Relaxed crystal structures

K3NaMo2O8 (P-3m1), relaxed in r2SCAN:
{"group": "P-3m1", "cell": {"a": 5.996, "c": 7.618}, "sites": [["K", "1a", 0, 0, 0], ["K", "2d", "1/3", "2/3", 0.3483], ["Na", "1b", 0, 0, 0.5], ["Mo", "2d", "1/3", "2/3", 0.7861], ["O", "2d", "1/3", "2/3", 0.0167], ["O", "6i", 0.1748, 0.8252, 0.7001]]}

Cs3NaMo2O8 (P-3m1), relaxed in r2SCAN:
{"group": "P-3m1", "cell": {"a": 6.338, "c": 8.238}, "sites": [["Cs", "1a", 0, 0, 0], ["Cs", "2d", "1/3", "2/3", 0.3305], ["Na", "1b", 0, 0, 0.5], ["Mo", "2d", "1/3", "2/3", 0.7643], ["O", "2d", "1/3", "2/3", 0.9771], ["O", "6i", 0.1815, 0.8185, 0.689]]}

TlLuMo2O8 (P-3m1), relaxed in r2SCAN:
{"group": "P-3m1", "cell": {"a": 5.928, "c": 7.498}, "sites": [["Tl", "1a", 0, 0, 0], ["Lu", "1b", 0, 0, 0.5], ["Mo", "2d", "1/3", "2/3", 0.7552], ["O", "2d", "1/3", "2/3", 0.9846], ["O", "6i", 0.1691, 0.8309, 0.6782]]}

TlAlMo2O8 (P-3m1), relaxed in r2SCAN:
{"group": "P-3m1", "cell": {"a": 5.566, "c": 7.362}, "sites": [["Tl", "1a", 0, 0, 0], ["Al", "1b", 0, 0, 0.5], ["Mo", "2d", "1/3", "2/3", 0.7262], ["O", "2d", "1/3", "2/3", 0.9603], ["O", "6i", 0.1582, 0.8418, 0.6509]]}

Cs2PbMo2O8 (P-3m1), relaxed in r2SCAN:
{"group": "P-3m1", "cell": {"a": 6.044, "c": 8.445}, "sites": [["Pb", "1a", 0, 0, 0], ["Cs", "2d", "1/3", "2/3", 0.3764], ["Mo", "2d", "1/3", "2/3", 0.8438], ["O", "2d", "1/3", "2/3", 0.0506], ["O", "6i", 0.1736, 0.8264, 0.773]]}

Cs3TlMo2O8 (P-3m1), relaxed in r2SCAN:
{"group": "P-3m1", "cell": {"a": 6.499, "c": 8.662}, "sites": [["Tl", "1a", 0, 0, 0], ["Cs", "1b", 0, 0, 0.5], ["Cs", "2d", "1/3", "2/3", 0.3322], ["Mo", "2d", "1/3", "2/3", 0.8117], ["O", "2d", "1/3", "2/3", 0.0137], ["O", "6i", 0.1855, 0.8145, 0.7395]]}

NaTl3Mo2O8 (P-3m1), relaxed in r2SCAN:
{"group": "P-3m1", "cell": {"a": 6.076, "c": 7.774}, "sites": [["Tl", "1a", 0, 0, 0], ["Tl", "2d", "1/3", "2/3", 0.334], ["Na", "1b", 0, 0, 0.5], ["Mo", "2d", "1/3", "2/3", 0.7864], ["O", "2d", "1/3", "2/3", 0.0135], ["O", "6i", 0.175, 0.825, 0.7082]]}

TlGaMo2O8 (P-3m1), relaxed in r2SCAN:
{"group": "P-3m1", "cell": {"a": 5.651, "c": 7.361}, "sites": [["Tl", "1a", 0, 0, 0], ["Ga", "1b", 0, 0, 0.5], ["Mo", "2d", "1/3", "2/3", 0.7323], ["O", "2d", "1/3", "2/3", 0.9662], ["O", "6i", 0.1606, 0.8394, 0.6574]]}

TlInMo2O8 (P-3m1), relaxed in r2SCAN:
{"group": "P-3m1", "cell": {"a": 5.857, "c": 7.45}, "sites": [["Tl", "1a", 0, 0, 0], ["In", "1b", 0, 0, 0.5], ["Mo", "2d", "1/3", "2/3", 0.7493], ["O", "2d", "1/3", "2/3", 0.9801], ["O", "6i", 0.1668, 0.8332, 0.674]]}
